Relaxed structures: Fd-3m La2Zr2O7(110) on F-43m ZnTe(110)

1 cell of La2Zr2O7(110) on 3 of ZnTe(110), with [1-10] along [1-1-2]; the film is strained by −2.3% and −2.3% in the plane and +1.9% along its normal. The learned potential PET-MAD placed the film on the substrate, for up to three pairs of terminations. DFT then relaxed up to 6 Å on each side of the interface, with the rest of the substrate held and the rest of the film rigid, and the same atoms of each slab alone.

The interface (20 La, 70 O, 27 Te, 27 Zn and 20 Zr atoms), relaxed in r2SCAN+rVV10:
164
Lattice="4.303 6.0853 0 -8.606 6.0853 0 0 0 53.76" pbc="T T F"
Te -2.155 4.4 7.431
Te 2.148 4.4 7.431
Te -2.155 10.485 7.431
Zn -4.308 5.62 8.159
Zn -0.005 5.62 8.159
Zn -4.308 11.705 8.159
Zn -2.153 3.059 9.692
Zn 2.15 3.059 9.692
Zn -2.153 9.144 9.692
Te -0.003 1.528 9.797
Te -4.306 7.613 9.797
Te -0.003 7.614 9.797
Te -2.151 4.547 11.9
Te 2.152 4.547 11.9
Zn -4.302 6.075 11.944
Zn 0.001 6.075 11.944
Te -2.151 10.633 11.9
Zn -4.302 12.16 11.944
Te 0 1.521 14.066
Zn -2.151 3.043 14.066
Zn 2.151 3.043 14.066
Te -4.303 7.607 14.066
Te 0 7.607 14.066
Zn -2.151 9.128 14.066
Zn 0 0 16.218
Te -6.454 4.564 16.218
Te -2.151 4.564 16.218
Te 2.151 4.564 16.218
Zn -4.303 6.085 16.218
Zn 0 6.085 16.218
Te 0 1.521 18.369
Zn -2.151 3.043 18.369
Zn 2.151 3.043 18.369
Te -4.303 7.607 18.369
Te 0 7.607 18.369
Zn -2.151 9.128 18.369
Te 2.125 4.618 20.419
Te -2.13 4.51 20.545
Te -6.468 4.579 20.547
Zn -4.269 6.041 20.476
Zn -0.046 6.102 20.517
Zn -0.006 0.037 20.582
Zn 2.055 2.947 22.388
Te -4.315 7.685 22.544
Te -0.007 7.652 22.635
Zn -2.124 3.024 22.754
Zn -2.123 9.199 22.751
Te -0.003 1.416 22.877
Zn -4.489 5.765 24.198
Te 2.13 4.49 24.473
Zn -0.144 6.039 24.641
Te -2.293 4.621 24.805
Zn -4.175 11.777 25.039
Te -2.035 10.361 25.12
O 0.032 6.202 26.556
O -2.038 2.156 26.669
La 0.195 2.876 26.789
O -0.103 0.323 26.901
Zr 1.993 6.293 27.019
O 2.035 4.319 27.703
O -6.659 7.743 28.174
La -3.327 3.295 28.312
O -0.912 3.767 28.638
O -3.661 10.125 28.595
O -3.488 5.633 28.729
Zr -7.586 6.003 28.734
La -1.127 6.211 28.705
O -1.022 8.461 28.769
O 1.415 6.806 28.851
Zr -5.437 9.225 28.883
O -0.208 0.577 30.132
O -6.309 5.584 30.265
O 2.241 3.998 30.448
O -4.489 8.184 30.396
Zr -4.269 6.106 30.584
La -2.101 9.147 30.63
Zr 2.088 6.128 30.707
La -0.197 3.171 30.757
O -4.086 4.106 31.018
O 0.139 5.62 30.999
O -2.334 6.638 31.031
O -2.264 1.982 31.214
O 1.028 2.354 32.626
Zr -3.251 3.094 32.624
O -1.455 4.11 32.624
O 2.815 5.657 32.625
La -7.554 6.137 32.625
Zr -1.099 6.138 32.625
O -5.014 6.614 32.626
O -0.747 8.169 32.629
La -5.402 9.179 32.626
O -3.227 9.923 32.626
O -2.361 2.09 34.242
O -4.14 4.101 34.24
O 0.143 5.639 34.242
O -2.34 6.636 34.245
La -0.025 3.096 34.568
Zr -4.324 6.137 34.569
Zr 2.127 6.138 34.568
La -2.175 9.181 34.569
O -0.189 0.549 34.895
O 2.314 4.1 34.896
O -6.31 5.645 34.897
O -4.511 8.176 34.896
O 1.405 2.083 36.515
La -3.251 3.093 36.512
O -1.076 3.838 36.512
O -3.639 5.657 36.511
Zr -7.554 6.138 36.511
La -1.1 6.137 36.511
O 1.441 6.614 36.512
O -1.124 8.439 36.512
Zr -5.403 9.179 36.51
O -3.607 10.195 36.51
O -0.188 0.55 38.131
O 2.315 4.101 38.126
O -6.312 5.639 38.128
O -4.512 8.175 38.129
La -0.023 3.095 38.455
Zr -4.327 6.138 38.454
Zr 2.131 6.137 38.455
La -2.177 9.181 38.454
O -2.36 2.09 38.782
O -4.14 4.1 38.782
O 0.145 5.645 38.783
O -2.341 6.635 38.781
O 1.028 2.354 40.399
Zr -3.251 3.094 40.397
O -1.455 4.11 40.396
O 2.815 5.657 40.398
La -7.554 6.137 40.398
Zr -1.099 6.138 40.397
O -5.014 6.614 40.399
O -0.747 8.169 40.401
La -5.402 9.179 40.398
O -3.227 9.923 40.398
O -2.343 2.08 41.975
O -4.121 4.115 41.965
O 0.161 5.622 41.979
O -2.351 6.619 41.967
La -0.152 3.183 42.221
Zr 2.094 6.163 42.285
Zr -4.293 6.112 42.447
La -2.139 9.157 42.432
O -0.194 0.613 42.7
O 2.262 4.085 42.697
O -6.314 5.615 42.691
O -4.495 8.188 42.686
Zr -7.663 6.099 44.224
O 1.414 6.649 44.201
O -1.014 8.358 44.24
Zr -5.399 9.297 44.219
O -0.838 3.667 44.327
O -3.456 5.524 44.269
La -3.256 3.145 44.378
La -1.143 6.124 44.364
O -3.58 10.175 44.365
O -6.692 7.814 44.738
O -0.264 0.487 45.794
O 2.358 4.193 45.79
Zr 1.956 6.263 46.046
La 0.146 2.985 46.193
O -2.275 2.201 46.399
O 0.072 5.512 46.39

The strained slab of Fd-3m La2Zr2O7(110) alone (20 La, 70 O and 20 Zr atoms), relaxed in r2SCAN+rVV10:
110
Lattice="4.303 6.0853 0 -8.606 6.0853 0 0 0 33.6" pbc="T T F"
O -2.282 2.168 6.912
O 0.058 5.471 6.912
La 0.116 2.957 7.116
Zr 1.935 6.232 7.254
O -0.278 0.458 7.506
O 2.335 4.155 7.509
O -6.71 7.779 8.556
La -3.277 3.108 8.935
La -1.163 6.099 8.937
O -3.608 10.149 8.933
O -0.886 3.66 8.987
O -3.488 5.5 9.038
Zr -7.676 6.066 9.078
O 1.392 6.615 9.096
O -1.046 8.338 9.052
Zr -5.417 9.259 9.08
O -0.213 0.594 10.597
O 2.23 4.049 10.599
O -6.342 5.58 10.621
O -4.517 8.164 10.625
Zr -4.316 6.084 10.861
La -2.161 9.126 10.884
Zr 2.076 6.13 11.021
La -0.158 3.147 11.082
O -2.368 2.047 11.326
O -4.146 4.08 11.333
O 0.141 5.598 11.325
O -2.37 6.594 11.333
O 1.008 2.324 12.913
Zr -3.271 3.063 12.911
O -1.475 4.079 12.911
O 2.796 5.627 12.912
La -7.574 6.107 12.912
Zr -1.119 6.108 12.912
O -5.033 6.584 12.913
O -0.767 8.138 12.916
La -5.422 9.148 12.913
O -3.247 9.893 12.913
O -2.38 2.06 14.529
O -4.159 4.071 14.527
O 0.123 5.609 14.529
O -2.359 6.605 14.532
La -0.045 3.065 14.855
Zr -4.344 6.106 14.856
Zr 2.107 6.107 14.854
La -2.195 9.15 14.856
O -0.209 0.519 15.181
O 2.294 4.069 15.182
O -6.33 5.615 15.184
O -4.531 8.145 15.183
O 1.385 2.053 16.802
La -3.271 3.063 16.799
O -1.096 3.808 16.799
O -3.659 5.627 16.798
Zr -7.574 6.108 16.798
La -1.119 6.107 16.798
O 1.421 6.584 16.799
O -1.143 8.409 16.799
Zr -5.422 9.149 16.797
O -3.627 10.165 16.797
O -0.208 0.52 18.418
O 2.295 4.071 18.413
O -6.331 5.609 18.415
O -4.532 8.145 18.415
La -0.043 3.065 18.742
Zr -4.347 6.107 18.741
Zr 2.111 6.106 18.742
La -2.196 9.151 18.741
O -2.38 2.06 19.069
O -4.16 4.069 19.069
O 0.125 5.615 19.07
O -2.36 6.604 19.067
O 1.008 2.324 20.686
Zr -3.271 3.063 20.683
O -1.475 4.079 20.683
O 2.796 5.627 20.684
La -7.574 6.107 20.685
Zr -1.119 6.108 20.684
O -5.033 6.584 20.686
O -0.767 8.138 20.688
La -5.422 9.148 20.685
O -3.247 9.893 20.685
O -2.363 2.049 22.262
O -4.141 4.085 22.252
O 0.142 5.592 22.266
O -2.371 6.589 22.254
La -0.172 3.153 22.508
Zr 2.075 6.133 22.572
Zr -4.313 6.081 22.733
La -2.159 9.126 22.719
O -0.214 0.583 22.987
O 2.243 4.054 22.984
O -6.334 5.585 22.977
O -4.515 8.157 22.973
Zr -7.683 6.069 24.511
O 1.394 6.618 24.488
O -1.033 8.328 24.526
Zr -5.419 9.266 24.506
O -0.858 3.637 24.614
O -3.476 5.494 24.556
La -3.276 3.115 24.665
La -1.163 6.093 24.651
O -3.599 10.145 24.652
O -6.712 7.783 25.025
O -0.284 0.457 26.081
O 2.338 4.163 26.077
Zr 1.936 6.232 26.333
La 0.126 2.955 26.48
O -2.295 2.17 26.686
O 0.052 5.482 26.677
